Relaxed structures: amorphous Sb29Ge14Se44Te13

A learned potential made each cell by melting and quenching, and DFT then relaxed it at 0 K.

A cell of the glass, with its volume free (Ge14Sb28Se43Te13), relaxed in r2SCAN+rVV10:
98
Lattice="14.4867 0 0 0 14.4867 0 0 0 14.4867" pbc="T T T"
Ge 10.726 13.337 0.016
Se 3.53 0.615 0.13
Se 4.695 6.558 0.129
Sb 3.869 9.304 0.251
Se 8.637 14.452 0.362
Ge 1.447 13.89 0.821
Se 1.805 8.153 1.345
Sb 7.667 11.411 1.329
Te 12.402 7.933 1.51
Se 6.458 2.751 1.571
Se 11.163 11.638 1.615
Te 2.522 11.676 1.96
Ge 0.916 2.859 2.194
Te 8.126 6.624 2.203
Se 3.033 3.809 2.639
Se 5.984 9.898 2.794
Sb 4.505 1.582 2.914
Se 0.918 0.611 2.956
Se 14.148 4.678 2.991
Se 6.327 13.597 2.959
Ge 7.073 4.465 3.076
Sb 11.3 4.352 3.208
Ge 4.73 11.877 3.37
Te 11.826 1.626 3.543
Sb 2.004 6.765 4.424
Sb 9.229 1.226 4.514
Se 5.296 5.105 4.507
Se 8.871 3.807 4.642
Sb 6.481 7.396 5.113
Se 11.228 12.919 5.084
Se 10.513 7.322 5.178
Se 14.375 8.067 5.15
Sb 12.658 10.726 5.211
Te 5.869 1.992 5.543
Te 3.911 8.648 5.613
Te 0.798 11.758 5.636
Sb 12.201 5.414 5.778
Sb 6.618 13.764 5.789
Te 4.233 12.281 5.913
Sb 14.438 14.408 5.893
Te 8.56 9.915 6.196
Sb 2.578 1.177 6.289
Sb 0.694 3.382 6.443
Se 2.29 5.423 6.653
Se 9.606 1.039 7.178
Ge 11.161 13.716 7.301
Se 6.715 6.599 7.609
Ge 14.378 7.082 7.556
Sb 9.683 7.662 7.624
Se 10.644 4.75 7.782
Ge 12.544 10.624 7.906
Ge 4.485 7.65 8.248
Se 13.298 14.201 8.264
Sb 7.062 3.539 8.455
Se 12.144 8.375 8.58
Sb 7.735 11.072 8.597
Se 1.483 8.656 8.708
Te 5.754 13.996 8.826
Se 10.666 11.955 8.871
Sb 12.174 2.861 8.951
Se 4.523 3.719 8.974
Se 5.145 10.021 9.047
Sb 3.454 1.3 9.088
Te 0.321 3.804 9.209
Ge 0.229 10.602 9.232
Se 1.845 12.358 9.378
Ge 7.063 1.449 10.142
Se 8.302 4.859 10.484
Te 8.686 9.331 10.569
Se 9.365 1.028 10.793
Se 5.16 6.74 10.915
Se 13.635 10.179 11.344
Se 11.985 3.508 11.447
Sb 5.926 9.15 11.436
Se 1.171 0.697 11.575
Ge 9.638 3.246 11.685
Sb 2.366 12.709 11.899
Te 11.225 7.197 11.99
Sb 12.803 14.08 11.954
Se 5.919 1.223 12.233
Se 10.668 12.401 12.34
Se 3.206 3.922 12.442
Se 2.65 9.58 12.434
Se 0.449 6.552 12.648
Sb 7.459 13.582 12.68
Sb 6.279 5.284 12.797
Sb 14.353 11.981 13.099
Ge 2.151 2.027 13.28
Ge 0.483 8.901 13.681
Sb 8.871 6.28 13.88
Se 9.269 3.598 13.981
Sb 12.69 5.924 14.013
Sb 11.172 9.729 14.12
Se 5.794 12.091 14.069
Se 8.562 9.329 14.297
Se 12.361 0.55 14.364
Se 0.225 2.891 14.387
Sb 2.258 5.483 14.465

A cell of the glass, with its volume free (Ge14Sb30Se45Te13), relaxed in r2SCAN+rVV10:
102
Lattice="14.6505 0 0 0 14.6505 0 0 0 14.6505" pbc="T T T"
Se 13.455 9.463 0.015
Sb 7.248 5.392 0.225
Se 9.186 7.283 0.342
Se 1.632 1.155 0.527
Sb 8.337 10.514 0.731
Sb 11.664 5.862 0.78
Ge 1.444 5.151 0.879
Se 3.925 8.142 0.863
Se 7.119 12.829 0.89
Ge 3.526 2.333 1.282
Se 13.777 3.967 1.327
Sb 3.703 11.881 1.49
Ge 9.111 14.013 1.461
Sb 11.852 11.776 1.621
Te 13.839 13.68 2.099
Se 8.91 1.605 2.221
Se 0.446 7.034 2.213
Se 5.133 0.915 2.25
Se 1.587 10.622 2.369
Se 6.744 9.309 2.467
Se 2.663 4.001 2.71
Ge 8.264 7.271 2.839
Sb 5.988 5.62 2.868
Se 10.51 5.242 3.07
Se 9.895 12.587 3.315
Ge 3.804 13.825 3.34
Sb 2.269 8.33 3.58
Se 12.945 10.253 3.643
Ge 11.484 0.136 4.165
Sb 11.926 7.119 4.243
Se 1.841 0.078 4.318
Sb 7.532 1.251 4.396
Sb 0.039 12.255 4.4
Se 12.939 2.488 4.697
Te 7.333 4.106 4.804
Sb 7.287 10.703 4.884
Te 9.458 8.528 5.161
Se 5.175 13.284 5.258
Te 0.472 8.784 5.686
Sb 11.165 11.11 5.727
Se 9.671 0.86 5.938
Sb 10.71 3.436 5.875
Se 12.687 13.428 5.933
Se 4.081 2.375 6.041
Se 5.533 9.363 6.228
Se 0.764 4.488 6.543
Se 12.17 5.918 6.5
Te 3.904 5.969 6.549
Sb 3.384 14.576 6.756
Ge 13.876 2.694 6.884
Se 8.771 11.882 6.99
Se 0.443 0.769 7.554
Ge 6.141 2.271 7.575
Sb 2.163 7.852 7.794
Ge 3.044 3.806 8.031
Se 8.743 5.069 8.027
Sb 10.391 7.59 8.125
Te 12.353 9.885 8.107
Sb 5.352 11.035 8.288
Te 11.784 2.742 8.447
Ge 7.67 14.319 8.497
Sb 0.01 6.003 8.569
Te 2.595 11.704 8.656
Se 5.228 0.286 8.866
Sb 6.412 6.136 8.936
Se 5.372 3.785 9.444
Se 8.328 8.924 9.434
Se 11.4 13.686 9.37
Sb 9.959 11.422 9.474
Se 8.58 1.784 9.662
Sb 13.783 12.773 9.897
Sb 14.296 0.979 10.024
Se 5.105 9.121 9.996
Se 2.02 5.54 10.231
Ge 2.661 9.561 10.33
Sb 9.664 4.556 10.466
Se 11.32 6.681 10.5
Se 7.868 12.972 10.737
Te 2.199 1.307 11.036
Te 14.209 8.813 10.988
Se 7.457 5.788 11.456
Sb 9.412 0.278 11.632
Sb 9.133 8.187 11.821
Se 13.72 4.051 11.961
Sb 1.644 3.843 12.231
Sb 5.539 1.612 12.302
Se 4.108 6.855 12.259
Se 10.462 10.648 12.326
Ge 12.818 10.357 12.55
Se 13.648 12.598 12.484
Se 2.887 10.569 12.696
Te 4.733 13.627 12.959
Te 6.766 9.708 13.093
Se 7.832 1.336 13.45
Sb 0.069 7.478 13.49
Ge 2.63 8.372 13.504
Sb 13.015 2.516 13.95
Te 10.447 3.76 13.989
Ge 5.646 7.419 14.001
Se 4.684 3.399 14.109
Sb 2.177 13.43 14.133
Se 10.814 13.905 14.544

A cell of the glass, with its volume free (Ge14Sb28Se43Te13), relaxed in r2SCAN+rVV10:
98
Lattice="14.5962 0 0 0 14.5962 0 0 0 14.5962" pbc="T T T"
Te 0.877 10.281 0.079
Te 2.442 0.088 0.615
Te 4.195 5.081 0.749
Se 13.022 13.675 0.798
Se 9.119 13.439 0.906
Sb 6.055 0.929 1.335
Sb 11.218 5.937 1.272
Se 5.493 11.276 1.32
Sb 9.581 10.917 1.446
Se 14.157 2.783 1.521
Se 7.082 7.939 1.544
Te 13.973 6.584 1.654
Sb 8.766 1.766 1.943
Sb 2.486 11.723 1.908
Te 8.102 4.582 2.144
Sb 12.92 9.19 2.542
Sb 5.354 3.528 2.767
Ge 12.209 1.815 2.858
Se 10.677 7.893 2.968
Sb 1.221 0.865 3.318
Se 2.793 9.361 3.269
Se 11.272 11.559 3.392
Se 0.437 12.233 3.665
Se 11.878 4.115 3.809
Se 8.268 13.642 4.028
Se 1.689 6.347 4.056
Se 2.723 2.761 4.242
Se 7.581 10.166 4.598
Te 4.486 12.796 4.623
Te 5.841 6.167 4.681
Ge 1.08 10.154 4.697
Se 13.714 8.94 5.021
Se 13.542 1.156 5.105
Ge 1.195 4.37 5.261
Sb 9.531 11.716 5.361
Ge 13.376 3.509 5.568
Sb 8.318 7.838 5.696
Sb 2.035 13.792 5.729
Ge 6.645 13.983 5.676
Te 6.3 1.901 5.834
Sb 3.457 6.893 5.913
Sb 4.669 10.299 6.168
Te 9.554 4.833 6.354
Te 2.004 10.562 7.096
Se 13.242 6.404 7.154
Se 2.452 4.805 7.254
Te 10.196 9.354 7.382
Se 3.282 0.759 7.6
Se 7.341 13.014 7.746
Sb 11.956 4.267 7.82
Te 6.473 7.681 7.9
Se 5.752 4.259 8.196
Ge 12.091 7.983 8.494
Se 11.086 12.562 8.537
Se 14.539 13.443 8.477
Sb 12.318 0.226 8.601
Sb 5.183 11.781 8.64
Sb 6.38 1.772 8.653
Sb 8.111 5.067 8.817
Se 8.975 2.331 8.912
Ge 1.464 0.565 9.076
Se 13.658 9.587 9.107
Se 0.134 2.558 9.248
Sb 1.807 7.701 9.231
Sb 6.836 9.74 9.937
Se 4.036 6.603 10.209
Se 10.694 6.917 10.18
Se 0.342 5.859 10.528
Sb 11.734 11.095 10.63
Sb 1.966 3.775 10.67
Se 2.434 9.814 10.71
Se 12.044 0.803 11.118
Ge 4.555 8.777 11.059
Se 2.148 0.357 11.34
Sb 4.72 14.429 11.339
Sb 9.195 2.21 11.596
Se 8.396 14.351 11.628
Se 13.844 12.184 11.723
Ge 10.686 13.491 11.811
Te 6.599 3.363 11.99
Ge 11.729 6.857 12.332
Se 4.522 12.115 12.385
Se 13.486 8.4 12.502
Se 12.749 4.808 13.03
Se 1.554 3.538 13.257
Se 7.855 10.654 13.265
Sb 0.305 6.284 13.358
Se 4.658 8.191 13.401
Sb 4.757 1.85 13.525
Se 9.963 7.236 13.841
Sb 0.133 1.36 14.015
Ge 13.394 11.721 14.036
Ge 6.406 12.717 13.973
Ge 10.93 14.217 14.202
Se 11.439 10.337 14.25
Se 10.403 2.005 14.458
Sb 6.744 5.933 14.479
Ge 6.276 9.513 14.588

A cell of the glass, with its volume free (Ge14Sb30Se45Te13), relaxed in r2SCAN+rVV10:
102
Lattice="14.6467 0 0 0 14.6467 0 0 0 14.6467" pbc="T T T"
Se 6.289 10.27 0.098
Se 13 11.361 0.098
Se 9.68 3.104 0.363
Ge 14.159 13.656 0.539
Sb 0.591 9.845 0.624
Se 1.805 12.553 0.636
Te 4.702 0.002 0.694
Se 13.679 2.798 0.799
Ge 0.815 5.831 0.844
Sb 10.232 8.679 0.792
Se 2.838 7.427 0.878
Se 13.569 7.603 0.998
Sb 7.445 13.525 0.989
Sb 5.964 6.795 1.16
Sb 11.723 4.504 1.287
Se 10.418 13.756 1.251
Te 8.793 6.303 1.587
Sb 4.268 10.401 1.894
Se 9.175 10.456 2.342
Se 5.154 4.635 2.368
Se 7.35 0.913 2.568
Se 2.2 1.346 2.718
Se 13.697 14.028 3.029
Se 0.763 10.16 3.112
Ge 9.793 0.632 3.255
Sb 14.46 2.293 3.302
Te 5.947 8.631 3.342
Se 5.133 12.473 3.347
Sb 11.557 11.101 3.359
Te 1.127 5.071 3.467
Sb 12.907 8.517 3.5
Se 11.45 3.616 3.678
Sb 1.554 13.571 3.681
Sb 6.919 3.824 4.14
Sb 9.879 8.071 4.469
Se 9.219 13.213 4.742
Sb 12.794 5.561 5.01
Te 4.789 2.343 5.304
Ge 4.6 6.8 5.39
Ge 1.515 7.252 5.444
Ge 5.473 11.447 5.522
Se 6.849 5.805 5.738
Se 11.187 9.988 5.691
Se 3.204 10.704 5.89
Se 1.574 0.253 6.015
Se 10.569 1.695 6.132
Ge 7.305 9.623 6.17
Ge 1.996 3.536 6.288
Se 14.231 11.566 6.273
Sb 8.196 0.322 6.449
Te 10.372 6.058 6.431
Sb 11.394 13.936 6.671
Se 14.097 7.639 6.863
Te 13.804 3.648 7.017
Se 2.599 5.823 7.152
Se 5.528 13.348 7.153
Se 5.592 8.14 7.34
Ge 0.57 13.321 7.432
Te 8.513 3.38 8.087
Sb 5.007 2.385 8.208
Sb 3.764 9.823 8.227
Se 7.951 10.616 8.318
Se 2.44 2.406 8.521
Se 9.479 13.948 8.539
Sb 14.283 5.843 8.746
Ge 5.842 11.551 8.744
Se 13.397 14.308 8.719
Sb 12.458 11.677 8.755
Se 5.022 4.816 9.21
Sb 0.303 10.31 9.164
Te 11.178 8.824 9.331
Se 1.852 12.453 9.293
Sb 11.361 5.943 9.406
Se 11.753 2.842 9.927
Ge 7.29 4.811 9.883
Se 8.03 7.065 10.084
Sb 9.381 1.802 10.305
Te 5.835 12.339 11.231
Se 11.563 11.951 11.321
Te 4.824 1.398 11.517
Te 0.547 1.915 11.499
Sb 3.03 4.084 11.688
Se 14.6 9.905 11.757
Se 8.054 3.748 11.884
Sb 11.795 9.308 12.012
Se 1.264 6.181 12.161
Sb 5.827 9.681 12.236
Se 3.258 9.508 12.313
Sb 12.661 2.812 12.392
Te 11.556 6.156 12.372
Ge 13.851 12.219 12.431
Se 11.649 0.427 12.64
Se 4.965 5.897 12.612
Sb 8.712 6.557 12.57
Ge 3.097 7.271 13.139
Se 9.074 9.26 13.12
Sb 3.09 13.894 13.116
Se 7.977 0.295 13.402
Sb 5.741 2.308 13.989
Sb 1.406 1.355 14.165
Se 3.108 3.395 14.325
Ge 10.098 0.871 14.356

A cell of the glass, with its volume free (Ge14Sb28Se43Te13), relaxed in r2SCAN+rVV10:
98
Lattice="14.4969 0 0 0 14.4969 0 0 0 14.4969" pbc="T T T"
Se 9.74 1.449 0.102
Ge 11.07 10.352 0.137
Ge 9.471 3.837 0.205
Sb 7.101 10.091 0.317
Te 13.281 8.354 0.398
Se 2.681 8.945 0.43
Se 9.473 8.488 0.806
Se 4.362 1.065 1.06
Se 0.395 12.261 1.189
Ge 0.663 9.962 1.34
Se 13.26 1.659 1.378
Sb 5.619 13.377 1.909
Ge 11.019 1.889 2.111
Ge 6.336 2.28 2.137
Sb 13.602 6.148 2.146
Ge 9.179 13.008 2.266
Se 10.157 4.085 2.49
Se 11.125 11.365 2.456
Te 4.577 4.267 2.733
Sb 1.897 6.952 2.835
Sb 6.755 6.067 2.896
Te 7.436 11.049 3.127
Sb 2.229 0.806 3.151
Se 1.256 3.451 3.187
Sb 13.004 13.331 3.181
Te 5.081 8.36 3.275
Te 3.399 12.337 3.314
Se 1.086 9.334 3.601
Te 10.183 7.158 4.197
Te 10.796 0.599 4.328
Se 6.267 0.792 4.311
Sb 13.113 7.198 4.788
Se 0.272 0.322 5.043
Sb 9.65 9.941 5.129
Sb 4.049 1.734 5.245
Se 13.172 11.525 5.153
Ge 0.645 4.274 5.285
Se 12.767 4.597 5.303
Se 1.53 6.491 5.507
Te 6.798 5.228 5.581
Sb 5.12 12.361 5.592
Sb 9.608 5.034 6.015
Sb 5.232 8.203 6.069
Sb 1.234 12.634 6.054
Se 9.243 12.687 6.432
Se 3.796 10.34 6.611
Se 7.732 9.025 6.706
Se 3.594 14.092 6.881
Se 1.195 3.073 7.24
Se 11.171 9.628 7.37
Sb 11.784 12.161 7.373
Sb 13.275 2.153 7.799
Ge 3.718 4.59 8.091
Se 10.277 6.195 8.243
Te 0.389 9.101 8.191
Se 10.087 1.831 8.463
Se 7.434 3.83 8.475
Sb 8.424 11.152 8.468
Se 0.344 12.614 8.526
Sb 13.883 6.063 8.776
Ge 2.839 8.088 8.844
Sb 7.634 1.011 8.995
Se 3.903 2.258 9.006
Se 5.906 11.87 8.986
Se 6.379 7.427 9.252
Sb 0.308 0.474 9.673
Sb 9.856 4.099 9.78
Se 12.879 3.726 9.891
Sb 5.655 5.018 9.962
Te 1.991 5.698 9.994
Se 9.024 13.384 10.256
Ge 13.583 9.45 10.477
Se 11.589 10.842 10.495
Se 12.518 0.112 10.884
Se 12.999 7.169 10.976
Se 3.408 9.491 10.998
Ge 6.972 12.414 11.058
Ge 4.623 2.006 11.235
Ge 5.638 8.503 11.236
Se 7.075 1.805 11.467
Te 7.781 9.963 11.767
Se 3.808 14.35 11.763
Ge 7.598 5.801 12.279
Te 0.392 10.706 12.373
Sb 12.481 12.436 12.357
Sb 1.906 7.992 12.624
Se 4.023 3.795 12.662
Sb 9.831 7.394 12.925
Se 0.913 1.087 13.002
Se 5.578 7.07 13.084
Sb 6.022 13.897 13.085
Sb 13.227 2.488 13.333
Se 11.019 5.094 13.385
Se 0.23 4.659 13.556
Te 8.824 12.251 14.098
Sb 2.101 3.002 14.299
Se 7.249 4.374 14.284
Se 4.828 11.828 14.273

A cell of the glass, with its volume free (Ge14Sb30Se45Te13), relaxed in r2SCAN+rVV10:
102
Lattice="14.6829 0 0 0 14.6829 0 0 0 14.6829" pbc="T T T"
Se 12.678 0.702 0.389
Se 5.218 12.066 0.35
Se 6.286 5.037 0.544
Te 8.619 10.268 0.596
Se 1.952 10.093 0.893
Se 12.501 4.453 0.965
Sb 4.529 9.648 1.286
Te 4.789 1.261 1.366
Sb 1.215 7.613 1.393
Se 1.065 2.502 1.523
Sb 10.863 8.758 1.509
Sb 13.151 10.595 1.613
Sb 4.089 4.761 1.902
Sb 11.01 2.616 2.005
Sb 3.708 13.398 2.05
Sb 9.378 5.155 2.298
Sb 14.444 0.49 2.631
Se 3.392 7.201 2.736
Sb 8.49 14.01 2.712
Ge 8.386 11.254 2.952
Se 12.379 12.499 3.241
Te 7.019 7.603 3.344
Te 7.637 3.351 3.563
Te 14.258 7.899 3.649
Se 4.212 10.472 3.786
Se 6.073 13.82 3.885
Ge 13.893 4.727 4.185
Se 2.139 0.785 4.258
Se 1.787 4.46 4.298
Se 10.688 6.171 4.345
Se 10.062 10.101 4.256
Ge 6.319 11.393 4.319
Sb 5.626 5.193 4.396
Te 12.783 2.006 4.453
Ge 9.068 7.973 4.836
Se 1.049 11.842 5.303
Se 4.804 2.49 5.455
Ge 13.357 12.281 5.495
Ge 1.357 6.76 5.601
Se 9.879 13.32 5.839
Ge 1.791 13.973 6.03
Sb 9.41 3.979 6.291
Sb 2.497 3.259 6.538
Se 12.561 10.194 6.464
Se 14.19 5.352 6.641
Se 6.751 11.027 6.615
Ge 12.354 14.339 6.847
Sb 7.554 13.597 7.024
Se 7.25 5.243 7.183
Sb 11.808 6.92 7.152
Se 9.107 7.922 7.174
Ge 6.216 3.077 7.333
Se 3.784 13.854 7.314
Se 8.206 1.821 7.363
Ge 10.416 11.253 7.361
Se 0.203 0.323 7.542
Se 3.37 5.534 7.556
Se 1.192 8.866 7.639
Se 10.923 4.807 8.358
Ge 3.366 11.641 8.48
Se 11.009 1.63 8.75
Se 12.043 12.705 8.876
Se 4.938 2.542 9.222
Sb 14.217 10.121 9.176
Se 8.282 13.331 9.555
Sb 1.843 0.494 9.683
Sb 2.378 7.775 9.735
Sb 9.124 9.578 9.728
Sb 13.257 2.627 9.786
Ge 4.365 4.878 9.798
Te 12.595 7.831 9.823
Ge 10.477 14.247 9.825
Sb 6.187 9.45 9.877
Sb 0.193 5.797 10.023
Se 5.348 11.935 10.041
Se 1.692 12.641 10.301
Se 8.599 7.081 10.498
Se 2.282 3.891 10.916
Se 14.332 0.698 11.164
Se 8.055 2.142 11.178
Te 1.177 9.54 11.558
Se 11.923 3.723 11.761
Te 4.581 0.197 11.927
Te 9.612 10.957 12.111
Se 10.959 14.554 12.142
Ge 10.194 2.153 12.175
Sb 3.498 12.326 12.446
Se 6.177 9.469 12.476
Sb 12.288 10.205 12.488
Se 14.43 6.163 12.563
Sb 5.726 5.332 12.675
Sb 7.768 7.439 12.899
Te 3.656 7.211 12.954
Sb 1.935 4.982 13.285
Sb 7.201 1.701 13.686
Se 11.873 8.062 13.888
Sb 2.867 1.448 13.974
Sb 13.96 2.755 14.239
Se 9.419 3.142 14.24
Se 12.517 12.076 14.267
Te 1.61 13.645 14.445
Te 8.368 13.896 14.564
